Relaxed crystal structures

Mn2SiO4 (Fd-3m), relaxed in r2SCAN+U:
{"group": "Fd-3m", "origin": 2, "cell": {"a": 8.371}, "sites": [["Si", "8a", 0.125, 0.125, 0.125], ["Mn", "16d", 0.5, 0.5, 0.5], ["O", "32e", 0.2394, 0.2394, 0.2394]]}
